Relaxed structures: Pnma Li3PO4(101) on P63mc GaN(0001)B

1 cell of Li3PO4(101) on 8 of GaN(0001)B, with [010] along [11-20]; the film is strained by +5.0% and −4.1% in the plane and −0.6% along its normal. The learned potential PET-MAD placed the film on the substrate, for up to three pairs of terminations. DFT then relaxed up to 6 Å on each side of the interface, with the rest of the substrate held and the rest of the film rigid, and the same atoms of each slab alone.

The interface (72 Ga, 48 Li, 72 N, 64 O and 16 P atoms), relaxed in r2SCAN+rVV10:
272
Lattice="6.3647 0 0 0 11.0241 0 0 0 53.76" pbc="T T F"
Ga 3.228 1.865 6.544
Ga 6.317 1.863 6.546
Ga 4.772 4.534 6.545
Ga 0.046 7.377 6.544
Ga 3.134 7.375 6.546
Ga 1.59 10.046 6.545
N 1.591 0.916 6.821
N 4.772 0.914 6.841
N 0.006 3.676 6.839
N 3.172 3.68 6.838
N 1.59 6.426 6.841
N 4.773 6.428 6.821
N 3.188 9.188 6.839
N 6.354 9.192 6.838
Ga 4.773 0.88 8.772
Ga 0.033 3.692 8.771
Ga 3.151 3.691 8.772
Ga 1.591 6.392 8.772
Ga 3.215 9.204 8.771
Ga 6.333 9.203 8.772
Ga 1.591 0.917 8.895
Ga 4.773 6.429 8.895
N 3.186 1.838 9.44
N 6.36 1.838 9.44
N 4.773 4.587 9.44
N 0.004 7.35 9.44
N 3.178 7.35 9.44
N 1.591 10.099 9.44
N 1.591 4.591 9.464
N 4.773 10.103 9.464
Ga 0 1.837 11.394
Ga 3.182 1.837 11.394
Ga 1.591 4.593 11.394
Ga 4.774 4.593 11.394
Ga 0 7.349 11.394
Ga 3.182 7.349 11.394
Ga 1.591 10.105 11.394
Ga 4.774 10.105 11.394
N 1.591 0.919 12.033
N 4.774 0.919 12.033
N 0 3.675 12.033
N 3.182 3.675 12.033
N 1.591 6.431 12.033
N 4.774 6.431 12.033
N 0 9.187 12.033
N 3.182 9.187 12.033
Ga 1.591 0.919 13.986
Ga 4.774 0.919 13.986
Ga 0 3.675 13.986
Ga 3.182 3.675 13.986
Ga 1.591 6.431 13.986
Ga 4.774 6.431 13.986
Ga 0 9.187 13.986
Ga 3.182 9.187 13.986
N 0 1.837 14.625
N 3.182 1.837 14.625
N 1.591 4.593 14.625
N 4.774 4.593 14.625
N 0 7.349 14.625
N 3.182 7.349 14.625
N 1.591 10.105 14.625
N 4.774 10.105 14.625
Ga 0 1.837 16.577
Ga 3.182 1.837 16.577
Ga 1.591 4.593 16.577
Ga 4.774 4.593 16.577
Ga 0 7.349 16.577
Ga 3.182 7.349 16.577
Ga 1.591 10.105 16.577
Ga 4.774 10.105 16.577
N 1.591 0.919 17.216
N 4.774 0.919 17.216
N 0 3.675 17.216
N 3.182 3.675 17.216
N 1.591 6.431 17.216
N 4.774 6.431 17.216
N 0 9.187 17.216
N 3.182 9.187 17.216
Ga 1.591 0.919 19.168
Ga 4.774 0.919 19.168
Ga 0 3.675 19.168
Ga 3.182 3.675 19.168
Ga 1.591 6.431 19.168
Ga 4.774 6.431 19.168
Ga 0 9.187 19.168
Ga 3.182 9.187 19.168
N 0 1.837 19.807
N 3.182 1.837 19.807
N 1.591 4.593 19.807
N 4.774 4.593 19.807
N 0 7.349 19.807
N 3.182 7.349 19.807
N 1.591 10.105 19.807
N 4.774 10.105 19.807
Ga 0 1.837 21.76
Ga 3.182 1.837 21.76
Ga 1.591 4.593 21.76
Ga 4.774 4.593 21.76
Ga 0 7.349 21.76
Ga 3.182 7.349 21.76
Ga 1.591 10.105 21.76
Ga 4.774 10.105 21.76
N 1.591 0.919 22.399
N 4.774 0.919 22.399
N 0 3.675 22.399
N 3.182 3.675 22.399
N 1.591 6.431 22.399
N 4.774 6.431 22.399
N 0 9.187 22.399
N 3.182 9.187 22.399
Ga 1.583 0.915 24.31
Ga 4.764 6.416 24.3
Ga 4.773 0.888 24.352
Ga 0.011 3.676 24.354
Ga 3.155 3.679 24.356
Ga 1.585 6.402 24.356
Ga 3.202 9.198 24.361
Ga 6.349 9.204 24.362
N 3.178 1.826 24.924
N 3.185 7.341 24.928
N 6.347 7.343 24.902
N 6.359 1.832 24.956
N 4.768 4.582 24.95
N 1.598 10.115 24.953
N 1.577 4.579 25.133
N 4.773 10.106 25.142
Ga 3.111 1.782 26.829
Ga 3.264 7.277 26.84
Ga 6.255 7.289 26.802
Ga 0.036 1.785 26.878
Ga 4.747 4.632 26.871
Ga 1.605 10.223 26.88
Ga 1.581 4.594 27.194
Ga 4.777 10.096 27.214
N 1.587 0.953 27.586
N 3.242 3.587 27.633
N 4.768 6.394 27.555
N 1.559 6.526 27.551
N 0.111 9.123 27.578
N 4.753 1.034 27.676
N 6.232 3.587 27.747
N 3.099 9.105 27.655
Ga 1.554 8.216 28.533
Ga 4.688 2.725 28.745
Li 1.582 2.12 29.235
Li 5.282 6.084 29.44
O 5.761 7.722 30.273
O 1.935 7.939 30.325
Li 3.93 8.393 30.291
O 4 2.785 30.495
O 0.756 2.375 30.899
Li 0.771 4.257 31.125
O 5.18 4.943 31.094
P 0.593 8.108 31.13
O 2.632 4.852 31.209
P 3.931 4.073 31.395
Li 5.461 10.644 31.437
O 0.555 9.566 31.579
Li 2.185 10.415 31.732
O 3.906 9.627 31.792
P 0.738 1.854 32.341
O 0.708 7.204 32.354
Li 2.347 6.292 32.513
Li 5.446 6.285 32.55
O 2.006 1.002 32.606
O 5.818 1.027 32.592
Li 3.923 1.653 32.818
O 3.985 3.576 32.863
O 3.898 7.364 32.942
P 3.9 8.888 33.166
O 0.747 3.036 33.345
Li 0.689 8.668 33.651
Li 2.383 3.826 33.945
O 2.605 9.313 33.899
Li 5.494 3.814 33.981
O 5.145 9.299 33.97
Li 2.295 0.138 34.329
Li 5.532 0.124 34.294
O 2.013 5.645 34.364
O 5.806 5.643 34.369
Li 3.903 6.316 34.703
O 3.914 1.003 34.822
P 0.729 6.067 35.115
O 0.728 7.594 35.332
O 0.728 0.404 35.373
Li 0.728 2.318 35.398
O 2.639 2.985 35.71
O 5.184 2.985 35.711
Li 2.335 8.546 35.717
Li 5.488 8.545 35.717
P 3.911 2.125 35.876
O 3.91 7.566 36.166
O 0.729 5.38 36.503
P 0.727 10.822 36.795
Li 2.304 4.4 36.956
Li 5.514 4.4 36.955
O 1.999 9.962 36.962
O 5.819 9.963 36.96
O 3.91 1.518 37.297
Li 3.91 10.629 37.271
O 3.91 5.354 37.371
P 3.91 6.885 37.555
O 0.726 0.933 37.837
Li 0.728 6.636 37.973
O 2.636 7.311 38.312
O 5.185 7.311 38.313
Li 2.345 1.824 38.363
Li 5.476 1.824 38.365
O 2.002 3.65 38.743
O 5.818 3.651 38.745
Li 2.296 9.14 38.696
Li 5.523 9.139 38.695
Li 3.91 4.326 39.083
O 3.911 10.028 39.222
P 0.728 4.077 39.503
O 0.728 5.609 39.687
Li 0.728 0.333 39.786
O 0.728 9.443 39.761
O 2.639 1 40.098
O 5.184 1 40.099
Li 2.335 6.561 40.105
Li 5.488 6.561 40.105
P 3.911 0.14 40.264
O 3.91 5.581 40.554
O 0.729 3.395 40.89
P 0.727 8.837 41.183
Li 2.304 2.415 41.344
Li 5.514 2.415 41.343
O 1.999 7.977 41.35
O 5.819 7.978 41.348
Li 3.91 8.644 41.659
O 3.91 10.557 41.685
O 3.91 3.369 41.758
P 3.91 4.9 41.943
O 0.729 9.972 42.225
Li 0.744 4.688 42.376
O 2.639 5.31 42.712
O 5.192 5.314 42.695
Li 5.49 10.826 42.704
Li 2.337 10.879 42.708
Li 5.495 7.143 43.038
O 2.008 1.7 43.124
Li 2.278 7.127 43.051
O 5.815 1.647 43.23
Li 3.877 2.453 43.518
O 3.89 8.033 43.589
P 0.762 2.112 43.926
O 0.686 7.356 44.016
O 0.729 3.631 44.139
Li 0.783 9.288 44.228
O 2.652 10.058 44.413
Li 5.483 4.661 44.505
O 5.205 9.993 44.504
Li 2.318 4.646 44.624
P 3.883 9.162 44.641
O 3.927 3.719 44.962
Li 5.398 0.723 45.071
O 0.793 1.389 45.303
P 0.711 6.978 45.528
Li 2.443 0.501 45.564
O 1.962 6.128 45.779
O 5.785 6.122 45.814
Li 3.776 6.743 45.849
O 3.989 1.419 45.912
O 3.897 8.589 46.055
P 3.927 2.916 46.315
O 0.673 8.277 46.319
Li 5.548 9.215 46.514
Li 0.832 2.725 46.686
O 5.247 3.297 47.048
O 2.638 3.202 47.06
Li 5.79 4.991 47.239

The strained slab of Pnma Li3PO4(101) alone (48 Li, 64 O and 16 P atoms), relaxed in r2SCAN+rVV10:
128
Lattice="6.3647 0 0 0 11.0241 0 0 0 30.72" pbc="T T F"
Li 5.322 5.899 6.621
O 5.727 7.635 6.833
O 1.957 7.718 6.861
Li 2.283 2.124 6.983
Li 3.771 8.154 7.241
O 3.866 2.696 7.529
P 0.663 8.011 7.599
O 0.708 2.344 7.812
O 0.601 9.502 8.017
O 5.132 4.838 8.088
O 2.579 4.787 8.178
Li 0.705 4.186 8.325
Li 5.488 10.494 8.321
P 3.863 3.964 8.377
O 3.877 9.552 8.587
Li 2.115 10.255 8.691
O 0.643 7.199 8.944
P 0.689 1.769 9.23
Li 2.269 6.311 9.282
O 1.972 0.924 9.445
Li 5.443 6.288 9.395
O 5.793 0.916 9.466
Li 3.912 1.624 9.619
O 3.861 7.31 9.746
O 3.934 3.542 9.871
P 3.872 8.832 9.966
O 0.698 2.953 10.239
Li 0.636 8.512 10.36
O 2.564 9.267 10.68
Li 2.335 3.803 10.832
O 5.123 9.241 10.762
Li 5.46 3.795 10.873
Li 2.272 0.088 11.185
Li 5.483 0.061 11.167
O 1.966 5.631 11.182
O 5.775 5.631 11.197
Li 3.856 6.265 11.512
O 3.879 0.953 11.672
P 0.695 6.042 11.952
O 0.693 0.368 12.207
Li 0.693 2.282 12.233
O 0.693 7.57 12.155
O 2.604 2.949 12.545
O 5.149 2.949 12.546
Li 2.3 8.51 12.552
Li 5.453 8.509 12.552
P 3.876 2.089 12.711
O 3.875 7.53 13.001
O 0.694 5.344 13.337
P 0.692 10.786 13.63
Li 2.269 4.364 13.791
Li 5.479 4.364 13.79
O 1.964 9.926 13.797
O 5.784 9.927 13.795
O 3.875 1.481 14.132
Li 3.875 10.593 14.105
O 3.875 5.318 14.205
P 3.876 6.849 14.389
O 0.692 0.897 14.672
Li 0.693 6.601 14.808
O 2.601 7.275 15.147
O 5.15 7.275 15.147
Li 2.31 1.788 15.197
Li 5.441 1.788 15.2
Li 2.261 9.104 15.531
Li 5.488 9.103 15.53
O 1.967 3.614 15.578
O 5.783 3.615 15.58
Li 3.875 4.29 15.917
O 3.876 9.992 16.057
P 0.694 4.041 16.338
O 0.694 5.573 16.522
Li 0.693 0.297 16.621
O 0.693 9.407 16.595
O 2.604 0.964 16.933
O 5.149 0.964 16.934
Li 2.3 6.525 16.94
Li 5.453 6.524 16.94
P 3.876 0.104 17.099
O 3.875 5.545 17.389
O 0.694 3.359 17.725
P 0.692 8.801 18.018
Li 2.269 2.379 18.179
Li 5.479 2.379 18.177
O 1.964 7.941 18.185
O 5.784 7.942 18.183
Li 3.875 8.608 18.493
O 3.875 10.521 18.52
O 3.875 3.333 18.593
P 3.876 4.864 18.777
O 0.694 9.935 19.06
Li 0.709 4.652 19.21
O 2.604 5.274 19.547
O 5.158 5.279 19.53
Li 2.302 10.843 19.543
Li 5.456 10.79 19.539
Li 2.243 7.091 19.885
Li 5.46 7.107 19.873
O 1.973 1.664 19.959
O 5.78 1.611 20.065
Li 3.842 2.417 20.353
O 3.856 7.997 20.424
P 0.728 2.076 20.761
O 0.651 7.32 20.851
O 0.694 3.595 20.974
Li 0.748 9.252 21.063
O 2.617 10.022 21.247
Li 5.448 4.625 21.34
O 5.17 9.957 21.339
Li 2.283 4.61 21.459
P 3.848 9.126 21.475
O 3.892 3.683 21.797
Li 5.363 0.687 21.906
O 0.758 1.353 22.137
Li 2.408 0.465 22.398
P 0.676 6.942 22.362
O 1.927 6.092 22.614
O 5.75 6.087 22.649
O 3.954 1.383 22.747
Li 3.741 6.707 22.684
O 3.862 8.553 22.89
P 3.892 2.88 23.149
O 0.638 8.241 23.154
Li 5.513 9.179 23.349
Li 0.797 2.689 23.521
O 2.603 3.166 23.895
O 5.212 3.261 23.883
Li 5.755 4.955 24.073

The interface (72 Ga, 48 Li, 72 N, 64 O and 16 P atoms), relaxed in r2SCAN+rVV10:
272
Lattice="6.3647 0 0 0 11.0241 0 0 0 56" pbc="T T F"
N 3.184 5.51 7.413
N 0.001 11.022 7.413
Ga 1.424 0.818 8.514
Ga 4.944 0.817 8.514
Ga 3.183 3.868 8.511
Ga 1.762 6.329 8.514
Ga 4.607 6.33 8.514
Ga 0 9.38 8.511
N 3.182 1.832 8.941
N -0.001 7.344 8.941
Ga 6.364 3.672 9.112
Ga 3.182 9.184 9.112
N 0 1.86 9.393
N 1.569 4.577 9.392
N 4.795 4.577 9.392
N 3.183 7.372 9.393
N 1.612 10.089 9.392
N 4.751 10.089 9.392
Ga 3.182 1.835 11.086
Ga 0 7.347 11.086
Ga 0 1.818 11.319
Ga 1.606 4.6 11.319
Ga 4.758 4.6 11.319
Ga 3.183 7.33 11.319
Ga 1.576 10.112 11.319
Ga 4.789 10.112 11.319
N 1.62 0.933 11.881
N 4.744 0.933 11.88
N 3.182 3.638 11.88
N 0 3.672 11.921
N 1.561 6.446 11.88
N 4.802 6.445 11.881
N 3.182 9.184 11.921
N 6.364 9.15 11.88
Ga 1.591 0.919 13.844
Ga 4.774 0.919 13.844
Ga 0 3.675 13.844
Ga 3.182 3.675 13.844
Ga 1.591 6.431 13.844
Ga 4.774 6.431 13.844
Ga 0 9.187 13.844
Ga 3.182 9.187 13.844
N 0 1.837 14.483
N 3.182 1.837 14.483
N 1.591 4.593 14.483
N 4.774 4.593 14.483
N 0 7.349 14.483
N 3.182 7.349 14.483
N 1.591 10.105 14.483
N 4.774 10.105 14.483
Ga 0 1.837 16.436
Ga 3.182 1.837 16.436
Ga 1.591 4.593 16.436
Ga 4.774 4.593 16.436
Ga 0 7.349 16.436
Ga 3.182 7.349 16.436
Ga 1.591 10.105 16.436
Ga 4.774 10.105 16.436
N 1.591 0.919 17.075
N 4.774 0.919 17.075
N 0 3.675 17.075
N 3.182 3.675 17.075
N 1.591 6.431 17.075
N 4.774 6.431 17.075
N 0 9.187 17.075
N 3.182 9.187 17.075
Ga 1.591 0.919 19.027
Ga 4.774 0.919 19.027
Ga 0 3.675 19.027
Ga 3.182 3.675 19.027
Ga 1.591 6.431 19.027
Ga 4.774 6.431 19.027
Ga 0 9.187 19.027
Ga 3.182 9.187 19.027
N 0 1.837 19.666
N 3.182 1.837 19.666
N 1.591 4.593 19.666
N 4.774 4.593 19.666
N 0 7.349 19.666
N 3.182 7.349 19.666
N 1.591 10.105 19.666
N 4.774 10.105 19.666
Ga 0 1.837 21.618
Ga 3.182 1.837 21.618
Ga 1.591 4.593 21.618
Ga 4.774 4.593 21.618
Ga 0 7.349 21.618
Ga 3.182 7.349 21.618
Ga 1.591 10.105 21.618
Ga 4.774 10.105 21.618
N 1.591 0.919 22.257
N 4.774 0.919 22.257
N 0 3.675 22.257
N 3.182 3.675 22.257
N 1.591 6.431 22.257
N 4.774 6.431 22.257
N 0 9.187 22.257
N 3.182 9.187 22.257
Ga 1.591 0.919 24.21
Ga 4.774 0.919 24.21
Ga 0 3.675 24.21
Ga 3.182 3.675 24.21
Ga 1.591 6.431 24.21
Ga 4.774 6.431 24.21
Ga 0 9.187 24.21
Ga 3.182 9.187 24.21
N 0 1.837 24.849
N 3.182 1.837 24.849
N 1.591 4.593 24.849
N 4.774 4.593 24.849
N 0 7.349 24.849
N 3.182 7.349 24.849
N 1.591 10.105 24.849
N 4.774 10.105 24.849
Ga 0.015 1.848 26.791
Ga 3.176 1.85 26.788
Ga 1.566 4.608 26.804
Ga 4.78 4.615 26.813
Ga 3.186 7.309 26.804
Ga 6.347 7.337 26.822
Ga 1.598 10.115 26.8
Ga 4.79 10.098 26.791
N 1.598 0.925 27.334
N 4.777 0.902 27.409
N 3.158 3.706 27.407
N 4.769 6.433 27.442
N 3.215 9.171 27.407
N 0.002 3.679 27.47
N 1.577 6.422 27.5
N 6.36 9.193 27.462
Ga 1.625 0.932 29.284
Ga 4.796 1.164 29.328
Ga 3.276 3.672 29.338
Ga 3.033 9.01 29.318
Ga 0.215 9.073 29.418
Ga 6.228 3.591 29.452
Ga 4.752 6.438 29.458
Ga 1.543 6.562 29.494
N 1.671 10.146 29.848
N 3.17 1.869 29.852
N 0.06 1.768 29.962
N 4.745 4.609 30.01
N 3.176 7.332 30.091
N 6.295 7.373 30.094
O 1.493 4.614 30.175
Li 3.428 2.266 31.677
Li 2.321 10.253 31.696
Li 0.321 0.913 31.905
P 1.46 4.591 31.894
O 4.201 10.351 31.851
Li 4.683 4.559 32.043
O 2.747 3.875 32.231
O 0.231 3.831 32.32
O 1.416 6.033 32.327
Li 6.123 7.141 32.401
Li 2.936 7.198 32.351
O 0.704 10.149 32.488
O 5.091 1.579 32.652
P 4.125 0.409 32.936
O 2.71 1.059 32.917
O 4.461 6.155 33.12
O 2.372 8.603 33.652
Li 5.84 2.849 33.819
P 1.006 9.363 33.752
Li 2.852 2.799 33.927
O 6.236 8.332 33.95
Li 4.366 9.013 34.123
O 4.375 10.885 34.349
O 4.378 3.939 34.364
P 4.368 5.48 34.514
Li 1.143 5.488 35.047
O 1.095 10.322 34.957
O 3.058 5.896 35.227
Li 2.705 0.287 35.276
O 5.611 5.866 35.343
Li 5.905 0.303 35.355
O 6.279 2.179 35.645
Li 2.668 7.773 35.56
O 2.454 2.193 35.714
Li 5.914 7.698 35.708
Li 4.366 2.863 36.063
O 4.297 8.549 36.183
P 1.163 2.598 36.46
O 1.148 4.135 36.623
O 1.135 7.961 36.729
Li 1.134 9.875 36.755
Li 2.742 5.079 37.074
Li 5.895 5.079 37.073
O 3.046 10.542 37.066
O 5.59 10.542 37.068
P 4.318 9.682 37.232
O 4.317 4.099 37.523
O 1.136 1.913 37.859
P 1.134 7.355 38.151
Li 2.711 0.933 38.313
Li 5.921 0.933 38.311
O 2.406 6.495 38.318
O 6.226 6.496 38.317
Li 4.316 7.162 38.627
O 4.317 1.887 38.727
O 4.317 9.075 38.653
P 4.317 3.418 38.911
O 1.133 8.491 39.194
Li 1.135 3.17 39.33
O 3.043 3.845 39.669
O 5.592 3.844 39.669
Li 2.752 9.381 39.719
Li 5.883 9.382 39.722
O 2.408 0.183 40.099
O 6.225 0.184 40.102
Li 2.703 5.673 40.052
Li 5.929 5.672 40.052
Li 4.317 0.859 40.439
O 4.318 6.561 40.578
P 1.135 0.61 40.859
O 1.135 2.142 41.044
O 1.135 5.976 41.117
Li 1.134 7.89 41.142
Li 2.742 3.094 41.461
Li 5.895 3.094 41.461
O 3.046 8.558 41.454
O 5.59 8.557 41.455
P 4.318 7.697 41.62
O 4.317 2.114 41.911
O 1.136 10.952 42.247
P 1.134 5.37 42.539
O 2.406 4.51 42.706
O 6.226 4.511 42.704
Li 2.711 9.973 42.701
Li 5.921 9.972 42.699
Li 4.316 5.178 43.015
O 4.317 7.09 43.041
O 4.317 10.926 43.115
P 4.317 1.433 43.299
O 1.135 6.505 43.582
Li 1.151 1.222 43.732
O 3.046 1.843 44.069
O 5.599 1.848 44.051
Li 2.743 7.412 44.065
Li 5.897 7.359 44.06
Li 2.685 3.661 44.407
Li 5.902 3.676 44.395
O 2.414 9.258 44.481
O 6.222 9.204 44.586
O 4.297 4.566 44.945
Li 4.284 10.01 44.874
P 1.169 9.669 45.282
O 1.093 3.889 45.373
O 1.136 0.165 45.495
Li 1.19 5.821 45.584
O 3.059 6.591 45.769
Li 5.889 1.194 45.861
O 5.612 6.526 45.86
Li 2.725 1.179 45.98
P 4.29 5.695 45.997
O 4.334 0.252 46.318
Li 5.805 8.28 46.428
O 1.2 8.946 46.659
P 1.118 3.511 46.884
Li 2.85 8.058 46.92
O 2.369 2.661 47.136
O 6.192 2.656 47.17
Li 4.182 3.276 47.206
O 4.396 8.977 47.268
O 4.303 5.122 47.411
O 1.08 4.81 47.676
P 4.334 10.473 47.671
Li 5.955 5.749 47.87
Li 1.238 10.282 48.042
O 3.044 10.759 48.416
O 5.654 10.855 48.404
Li 6.197 1.524 48.595
